Relaxed surfaces of PbO2 (P2/m)

Miller indices refer to the conventional cell with roughly a = 18.1 Å, b = 3.4 Å, c = 20.8 Å, beta = 109.7°. A slab's termination, or an adsorbate's site, needn't be the most stable one. Unless it was free, the lattice is the bulk crystal's, which may come from another functional.

A (30-2) slab (200 O and 100 Pb atoms), relaxed in r2SCAN with the first 114 atoms held:
300
Lattice="6.7114 0 0 0 60.8988 0 0 0 26.1151" pbc="T T F"
Pb 0 10.948 10.96
Pb 3.356 10.948 10.96
O 1.678 50.3 11.047
O 5.034 50.3 11.047
O 0 13.108 11.082
O 3.356 13.108 11.082
Pb 1.678 14.442 11.175
Pb 5.034 14.442 11.175
O 0 15.833 11.277
O 3.356 15.833 11.277
O 1.678 39.5 11.38
O 5.034 39.5 11.38
Pb 0 17.938 11.507
Pb 3.356 17.938 11.507
O 1.678 57.596 11.489
O 5.034 57.596 11.489
O 1.678 3.575 11.72
O 5.034 3.575 11.72
O 1.678 46.751 11.664
O 5.034 46.751 11.664
Pb 0 25.396 11.766
Pb 3.356 25.396 11.766
O 0 27.507 11.89
O 3.356 27.507 11.89
Pb 1.678 28.91 11.986
Pb 5.034 28.91 11.986
O 0 30.246 12.096
O 3.356 30.246 12.096
O 1.678 53.835 12.092
O 5.034 53.835 12.092
Pb 0 32.431 12.235
Pb 3.356 32.431 12.235
O 1.678 10.853 12.326
O 5.034 10.853 12.326
Pb 1.678 35.987 12.43
Pb 5.034 35.987 12.43
O 0 34.584 12.463
O 3.356 34.584 12.463
O 0 37.3 12.576
O 3.356 37.3 12.576
O 0 41.756 12.684
O 3.356 41.756 12.684
Pb 1.678 43.106 12.654
Pb 5.034 43.106 12.654
O 1.678 18.068 12.85
O 5.034 18.068 12.85
Pb 0 39.54 12.842
Pb 3.356 39.54 12.842
O 1.678 7.253 12.895
O 5.034 7.253 12.895
O 0 44.485 12.968
O 3.356 44.485 12.968
Pb 0 46.653 13.035
Pb 3.356 46.653 13.035
O 1.678 25.019 13.08
O 5.034 25.019 13.08
O 0 48.844 13.148
O 3.356 48.844 13.148
Pb 1.678 50.22 13.239
Pb 5.034 50.22 13.239
O 1.678 14.301 13.333
O 5.034 14.301 13.333
O 0 51.595 13.313
O 3.356 51.595 13.313
Pb 0 53.796 13.477
Pb 3.356 53.796 13.477
O 1.678 21.421 13.629
O 5.034 21.421 13.629
O 1.678 32.273 13.609
O 5.034 32.273 13.609
O 0 55.946 13.642
O 3.356 55.946 13.642
Pb 1.678 57.422 13.758
Pb 5.034 57.422 13.758
O 0 58.665 13.825
O 3.356 58.665 13.825
O 0 2.234 13.92
O 3.356 2.234 13.92
Pb 1.678 3.477 13.986
Pb 5.034 3.477 13.986
O 0 4.953 14.102
O 3.356 4.953 14.102
O 1.678 28.625 14.136
O 5.034 28.625 14.136
O 1.678 39.478 14.116
O 5.034 39.478 14.116
Pb 0 7.102 14.267
Pb 3.356 7.102 14.267
O 0 9.303 14.432
O 3.356 9.303 14.432
O 1.678 46.597 14.412
O 5.034 46.597 14.412
Pb 1.678 10.679 14.505
Pb 5.034 10.679 14.505
O 0 12.055 14.596
O 3.356 12.055 14.596
Pb 0 14.246 14.71
Pb 3.356 14.246 14.71
O 1.678 35.88 14.665
O 5.034 35.88 14.665
O 0 16.414 14.777
O 3.356 16.414 14.777
Pb 0 21.359 14.903
Pb 3.356 21.359 14.903
O 1.678 42.831 14.895
O 5.034 42.831 14.895
O 1.678 53.646 14.85
O 5.034 53.646 14.85
Pb 1.678 17.793 15.09
Pb 5.034 17.793 15.09
O 0 19.143 15.06
O 3.356 19.143 15.06
O 0 23.599 15.169
O 3.356 23.599 15.169
O 0.596 49.721 6.525
O 6.115 49.721 6.525
O 3.356 10.113 6.884
O 0 9.929 7.079
O 0 12.59 7.11
O 3.356 12.805 7.284
Pb 1.731 11.362 7.413
Pb 4.98 11.362 7.413
O 1.678 36.201 7.533
O 5.033 36.201 7.533
Pb 0 15.123 7.628
Pb 3.356 15.117 7.684
O 0 17.458 7.784
O 3.356 17.467 7.789
O 0 23.874 7.843
O 3.356 23.874 7.846
O 1.679 43.403 7.789
O 5.032 43.403 7.789
O 0 20.163 7.942
O 3.356 20.165 7.925
Pb 1.677 18.887 8.075
Pb 5.034 18.887 8.075
Pb 0 8.162 8.203
Pb 1.678 25.099 8.218
Pb 5.034 25.099 8.218
O 0 26.556 8.157
O 3.356 26.556 8.157
O 0 31.265 8.276
O 3.356 31.265 8.275
O 1.63 50.631 8.324
O 5.081 50.631 8.324
Pb 0 28.886 8.419
Pb 3.356 28.887 8.416
O 1.823 7.415 8.576
O 4.888 7.415 8.576
O 0 33.92 8.591
O 3.356 33.92 8.592
Pb 1.678 32.598 8.724
Pb 5.034 32.598 8.724
Pb 0 36.198 8.789
Pb 3.356 36.198 8.789
O 0 38.436 8.842
O 3.356 38.436 8.842
O 1.681 58.063 8.843
O 5.03 58.063 8.843
O 1.665 14.788 9.042
O 5.046 14.788 9.042
Pb 0 43.311 9.035
Pb 3.356 43.31 9.037
O 0 41.08 9.057
O 3.356 41.08 9.058
O 0 45.603 9.129
O 3.356 45.608 9.14
Pb 1.678 39.723 9.31
Pb 5.034 39.723 9.31
O 3.356 48.252 9.331
O 0 48.25 9.352
O 1.677 11.092 9.538
O 5.034 11.092 9.538
Pb 1.675 46.877 9.548
Pb 5.036 46.877 9.548
Pb 3.356 50.458 9.583
O 3.356 52.736 9.633
Pb 0 50.473 9.682
O 0 52.751 9.655
O 1.679 28.924 9.815
O 5.033 28.924 9.815
O 0 55.438 9.759
O 3.356 55.428 9.758
Pb 1.677 54.058 9.999
Pb 5.034 54.058 9.999
Pb 3.356 57.645 10.075
Pb 0 57.657 10.07
O 1.679 18.489 10.226
O 5.032 18.489 10.226
O 1.678 36.035 10.259
O 5.034 36.035 10.259
Pb 3.356 3.653 10.365
Pb 0 3.761 10.371
O 0 8.806 10.439
O 1.677 25.06 10.408
O 5.034 25.06 10.408
O 1.678 43.364 10.52
O 5.034 43.364 10.52
O 0 6.035 10.628
O 3.356 5.906 10.684
Pb 1.744 7.288 10.754
Pb 4.967 7.288 10.754
O 1.678 32.417 10.842
O 5.034 32.417 10.842
O 3.356 8.772 10.886
O 1.049 60.732 11.298
O 5.663 60.732 11.298
O 0.923 0.039 12.472
O 5.788 0.039 12.472
O 0 26.343 15.133
Pb 1.634 24.965 15.275
Pb 5.078 24.965 15.275
O 1.689 50.091 15.404
O 5.023 50.091 15.404
O 3.356 26.269 15.507
Pb 0 28.518 15.604
Pb 3.356 28.537 15.601
O 0 30.781 15.603
O 1.677 7.037 15.693
O 5.035 7.037 15.693
Pb 1.664 32.13 15.752
Pb 5.048 32.13 15.752
O 3.356 30.807 15.882
O 0 33.52 15.932
O 1.675 57.082 15.96
O 5.037 57.082 15.96
O 1.678 14.168 16.109
O 5.034 14.168 16.109
O 3.356 33.478 16.094
Pb 0 35.716 16.067
Pb 3.356 35.694 16.082
O 1.673 3.514 16.211
O 5.038 3.514 16.211
Pb 0 42.723 16.295
Pb 3.356 42.739 16.312
O 1.686 21.37 16.406
O 5.025 21.37 16.406
O 0 44.923 16.53
Pb 1.668 46.315 16.535
Pb 5.044 46.315 16.535
O 0 47.667 16.637
O 1.679 10.472 16.673
O 5.032 10.472 16.673
O 3.356 44.936 16.681
Pb 0 49.901 16.846
O 1.678 28.458 16.86
O 5.033 28.458 16.86
O 3.356 47.612 16.867
Pb 3.356 49.892 16.882
Pb 1.679 53.499 16.961
Pb 5.033 53.499 16.961
O 0 52.176 17.134
O 1.687 17.587 17.236
O 5.025 17.587 17.236
O 3.356 52.175 17.155
O 1.674 35.905 17.343
O 5.037 35.905 17.343
O 0 54.823 17.421
O 3.356 54.826 17.411
Pb 0 57.034 17.391
Pb 3.356 57.038 17.382
Pb 0 3.004 17.542
Pb 3.356 3.004 17.529
O 1.459 24.813 17.477
O 5.252 24.813 17.477
O 1.674 42.327 17.525
O 5.037 42.327 17.525
Pb 1.678 6.507 17.742
Pb 5.034 6.507 17.742
Pb 3.356 24.636 17.98
O 0 5.146 18.097
O 3.356 5.145 18.087
Pb 0 10.241 18.061
Pb 3.356 10.236 18.064
O 1.667 49.803 18.115
O 5.044 49.803 18.115
O 0 7.807 18.193
O 3.356 7.804 18.193
Pb 1.681 13.952 18.228
Pb 5.031 13.952 18.228
O 0.615 31.835 18.243
O 6.096 31.835 18.243
O 0 12.586 18.444
O 3.356 12.595 18.44
Pb 1.63 21.364 18.506
Pb 5.082 21.364 18.506
O 1.681 2.31 18.623
O 5.03 2.31 18.623
O 1.68 57.33 18.637
O 5.031 57.33 18.637
O 0 15.242 18.683
O 3.356 15.259 18.681
Pb 0 17.637 18.652
Pb 3.356 17.666 18.671
O 0 19.9 18.711
O 3.356 20.105 18.872
O 3.356 22.756 18.948
O 0 22.559 19.127
O 0.613 46.22 19.095
O 6.099 46.22 19.095
